Relaxed surfaces of Ag2NiCrF7 (Imma)

Miller indices refer to the conventional cell with roughly a = 7.4 Å, b = 10.6 Å, c = 7.7 Å. A slab's termination, or an adsorbate's site, needn't be the most stable one. Unless it was free, the lattice is the bulk crystal's, which may come from another functional.

A (110) slab (16 Ag, 8 Cr, 56 F and 8 Ni atoms, net moment 8 μB), relaxed in r2SCAN+U with the first 38 atoms held:
88
Lattice="7.3697 0 0 -0.4352 13.0062 0 0 0 26.3589" pbc="T T F"
F 5.306 5.183 11.11
F 1.403 11.686 11.11
F 3.592 2.844 11.203
F -0.31 9.347 11.203
Ag 0.08 0.048 11.685
Ag 3.765 0.048 11.685
Cr 1.814 3.3 11.685
Ni 5.499 3.3 11.685
Ag -0.137 6.551 11.685
Ag 3.547 6.551 11.685
Ni 1.596 9.803 11.685
Cr 5.281 9.803 11.685
F 0.035 3.755 12.166
F 3.502 10.259 12.166
F 5.691 1.417 12.259
F 1.789 7.92 12.259
F 1.737 1.731 12.75
F 5.205 8.234 12.75
F 2.416 4.373 13.179
F 5.883 10.876 13.179
F 5.067 3.729 13.609
F 1.165 10.232 13.609
F 3.484 0.092 14.1
F 6.951 6.595 14.1
F 4.081 6.183 14.193
F 0.179 12.687 14.193
Ni 1.913 1.148 14.674
Ag 5.598 1.148 14.674
Ag -0.038 4.4 14.674
Cr 3.647 4.4 14.674
Ag 1.695 7.651 14.674
Ni 5.38 7.651 14.674
Cr -0.256 10.903 14.674
Ag 3.429 10.903 14.674
F 0.342 2.204 15.249
F 3.212 2.616 15.155
F 3.809 8.707 15.249
F 6.679 9.119 15.155
F 2.122 8.507 7.347
F 1.402 1.408 7.722
F 4.897 7.938 7.737
F 0.566 3.917 8.147
F 3.348 4.418 8.223
F 3.865 10.492 8.164
F 6.714 10.982 8.187
Ag -0.145 8.702 8.341
Cr 3.417 8.679 8.646
Cr 0.097 2.201 8.743
Ag 3.605 2.218 8.651
Ni 1.763 5.416 8.742
Ag 5.293 5.737 8.732
Ag 1.478 11.772 8.656
Ni 5.113 11.87 8.765
F 6.691 0.506 9.034
F 3.96 0.002 9.071
F 0.163 6.455 9.093
F 2.982 6.891 9.258
F 5.974 2.938 9.686
F 2.018 9.417 9.77
F 1.208 2.146 10.248
F 4.672 8.774 10.205
F 1.837 4.863 10.637
F 5.304 11.444 10.68
F 2.217 5.125 15.685
F 5.694 11.646 15.71
F 4.864 4.439 16.149
F 1.026 10.895 16.117
F 5.491 7.108 16.598
F 2.048 0.548 16.664
F -0.056 5.148 17.102
F 5.498 0.89 17.297
F 1.672 7.424 17.252
F 3.352 11.673 17.305
Ag -0.066 2.507 17.621
Ni 1.852 5.502 17.591
Cr 1.499 11.895 17.615
Ni 5.301 11.982 17.612
Ag 3.81 2.444 17.693
Cr 5.519 5.532 17.717
Ag 3.626 8.682 17.7
Ag -0.228 8.606 18.034
F 1.933 3.636 18.134
F 3.689 5.889 18.199
F 5.388 10.154 18.183
F -0.219 12.386 18.193
F 5.551 3.871 18.624
F 1.509 10.395 18.668
F 6.223 6.599 19.04

A (010) slab (8 Ag, 4 Cr, 28 F and 4 Ni atoms, net moment 4 μB), relaxed in r2SCAN+U:
44
Lattice="7.3506 0 0 0 7.5841 0 0 0 26.6568" pbc="T T F"
F 0 2.194 7.278
Ag 0 0.181 8.265
Ni 0 3.663 8.404
F 0 5.51 8.959
F 2.09 0.448 9.544
F 5.261 0.448 9.544
F 1.535 3.217 9.479
F 5.815 3.217 9.479
F 0 1.305 10.833
Cr 1.851 1.842 10.776
Cr 5.499 1.842 10.776
F 3.675 2.418 10.814
Ag 1.764 5.875 10.758
Ag 5.586 5.875 10.758
F 1.499 3.185 12.103
F 5.852 3.185 12.103
F 2.166 0.573 12.159
F 5.184 0.573 12.159
F 3.675 5.893 12.211
F 0 5.479 12.309
Ni 0 3.762 13.312
Ag 3.675 3.783 13.251
Ni 3.675 7.554 13.345
Ag 0 7.575 13.406
F 3.675 1.687 14.347
F 0 2.101 14.445
F 1.509 4.365 14.498
F 5.842 4.365 14.498
F 2.177 6.977 14.554
F 5.174 6.977 14.554
F 3.675 5.097 15.824
F 0 6.21 15.843
Ag 1.911 2.083 15.899
Ag 5.439 2.083 15.899
Cr 1.824 5.634 15.881
Cr 5.527 5.634 15.881
F 1.585 4.24 17.113
F 5.765 4.24 17.113
F 2.14 7.009 17.178
F 5.211 7.009 17.178
F 3.675 1.718 17.698
Ni 3.675 7.455 18.252
Ag 3.675 3.973 18.392
F 3.675 5.986 19.379

A (110) slab (8 Ag, 4 Cr, 28 F and 4 Ni atoms, net moment 4 μB), relaxed in r2SCAN+U with the first 18 atoms held:
44
Lattice="7.3697 0 0 -3.4673 6.5031 0 0 0 25.9296" pbc="T T F"
F 0.3 2.244 11.11
F 3.17 1.832 11.203
Cr 3.605 0.048 11.685
Ag 7.29 0.048 11.685
Ni 1.871 3.3 11.685
Ag 5.556 3.3 11.685
F 0.572 4.767 12.166
F 3.442 4.356 12.259
F 5.025 0.719 12.75
F 2.374 0.074 13.179
F 1.695 2.717 13.609
F 5.649 3.031 14.1
F -0.007 0.692 14.193
Cr 1.772 1.148 14.674
Ni 5.457 1.148 14.674
Ag 0.038 4.4 14.674
Ag 3.723 4.4 14.674
F 3.55 1.604 15.155
F 2.729 4.39 7.375
F 5.421 0.643 7.823
F 0.173 5.071 8.209
F 1.895 0.866 8.252
Ag 3.649 2.305 8.369
Ag -0.058 2.096 8.674
Cr 1.996 5.462 8.67
Ni -1.669 5.497 8.773
F 5.459 3.565 9.092
F 3.795 5.883 9.261
F 2.013 3.876 9.782
F 4.837 0.006 10.252
F -1.297 5.804 10.695
F 1.819 5.749 15.233
F -1.682 6.059 15.739
F 1.176 2.261 16.132
F 5.863 1.518 16.7
F -0.708 4.014 17.316
F 3.925 4.5 17.39
Ag 3.518 2.254 17.647
Ag 1.715 5.373 17.608
Ni -1.851 5.605 17.641
Cr -0.013 2.266 17.665
F 3.228 0.047 18.173
F 0.43 0.529 18.292
F 1.348 3.075 18.663

A (011) slab (8 Ag, 4 Cr, 28 F and 4 Ni atoms, net moment 4 μB), relaxed in r2SCAN+U with the first 18 atoms held:
44
Lattice="7.3506 0 0 3.6753 6.3878 0 0 0 26.6064" pbc="T T F"
F 2.197 2.423 11.201
F 5.154 2.423 11.201
Cr 1.838 0.577 11.463
Cr 5.513 0.577 11.463
Ni 3.675 3.771 11.463
Ag 7.351 3.771 11.463
F 5.154 5.12 11.724
F 9.547 5.12 11.724
F 3.675 0.215 11.954
F 1.478 0.872 13.303
F 5.872 0.872 13.303
F 3.675 3.549 13.429
F 7.351 3.333 13.722
Ag 3.675 1.52 14.514
Ni 7.351 1.52 14.514
Ag 5.513 4.714 14.514
Ag 9.188 4.714 14.514
F 3.675 6.095 15.307
F 8.811 5.164 7.456
F 3.655 1.408 7.715
F 7.457 1.724 7.784
Ag 1.873 2.94 8.301
Ag 3.54 5.984 8.271
Ag 5.458 2.653 8.41
Ni 7.396 6.002 8.476
F 7.038 4.225 9.22
F 3.669 4.006 9.477
F 2.163 0.261 9.623
F 5.156 0.268 9.664
F 7.348 0.951 11.011
F 7.329 5.833 15.592
F 5.866 2.204 15.712
F 1.443 2.178 15.79
F 3.679 2.849 17.145
F 8.793 4.323 17.468
Ni 7.323 5.647 17.501
Cr 5.518 2.401 17.592
Ag 3.644 5.619 17.573
Cr 1.835 2.428 17.687
F 5.874 4.289 17.691
F 2.188 0.532 17.83
F 5.078 0.564 17.925
F 7.326 1.993 18.14
F 2.334 2.722 19.393

A (121) slab (12 Ag, 6 Cr, 42 F and 6 Ni atoms, net moment 6 μB), relaxed in r2SCAN+U with the first 25 atoms held:
66
Lattice="7.3697 0 0 -0.2367 10.5591 0 0 0 26.7801" pbc="T T F"
F 6.318 4.17 11.072
F 1.6 3.882 11.791
F 2.224 1.212 11.988
F 5.64 1.749 12.215
Cr 0.179 5.038 12.289
Ag 3.864 5.038 12.289
Ag 0.061 10.318 12.289
Ag 3.746 10.318 12.289
F 2.089 8.328 12.364
F 5.504 8.865 12.591
F 6.129 6.195 12.788
F 1.41 5.907 13.507
F 7.114 3.841 13.696
F 4.244 3.554 14.006
F 3.791 6.99 13.992
Ag 2.131 2.358 14.131
Ni 5.815 2.358 14.131
Cr 2.012 7.638 14.131
Ni 5.697 7.638 14.131
F 0.017 1.163 14.255
F 0.234 8.286 14.269
F 4.516 0.876 14.565
F 2.614 9.369 14.755
F 5.265 9.081 15.474
F 5.89 6.411 15.671
F 2.353 9.607 7.526
F 5.158 9.691 7.886
Ag 0.031 10.35 8.427
Ag 0.061 4.889 8.621
F 5.697 6.19 8.627
Cr 3.595 10.342 8.642
F 5.684 3.041 8.67
Ag 3.899 4.869 8.753
F 1.905 3.756 8.942
F 2.439 0.992 9.13
F 5.051 0.699 9.885
F 3.3 9.093 9.994
F 0.116 1.769 10.232
F 0.392 8.899 10.251
Ni 2.014 2.44 10.438
Cr 5.701 2.425 10.426
Ag 5.609 7.643 10.426
F 3.367 6.5 10.549
Ni 1.899 7.724 10.511
F 3.917 3.064 10.66
F 0.611 6.258 10.877
F 1.914 6.869 15.877
F 5.92 2.935 16.02
Cr 3.87 10.262 15.981
Ag 4.164 4.859 16.12
Ag 0.064 10.244 16.107
F 2.068 3.677 16.233
Ag 0.124 4.89 16.173
F 2.618 0.814 16.459
F 5.344 0.547 17.154
F 3.376 9.091 17.409
Ni 2.238 2.348 17.581
Ni 2.184 7.589 17.649
F 0.423 1.746 17.673
F 0.47 8.391 17.728
Ag 5.692 7.551 17.777
Cr 5.919 2.355 17.907
F 4.018 2.881 17.99
F 3.666 6.491 18.011
F 6.532 4.082 18.242
F 5.882 1.729 19.581
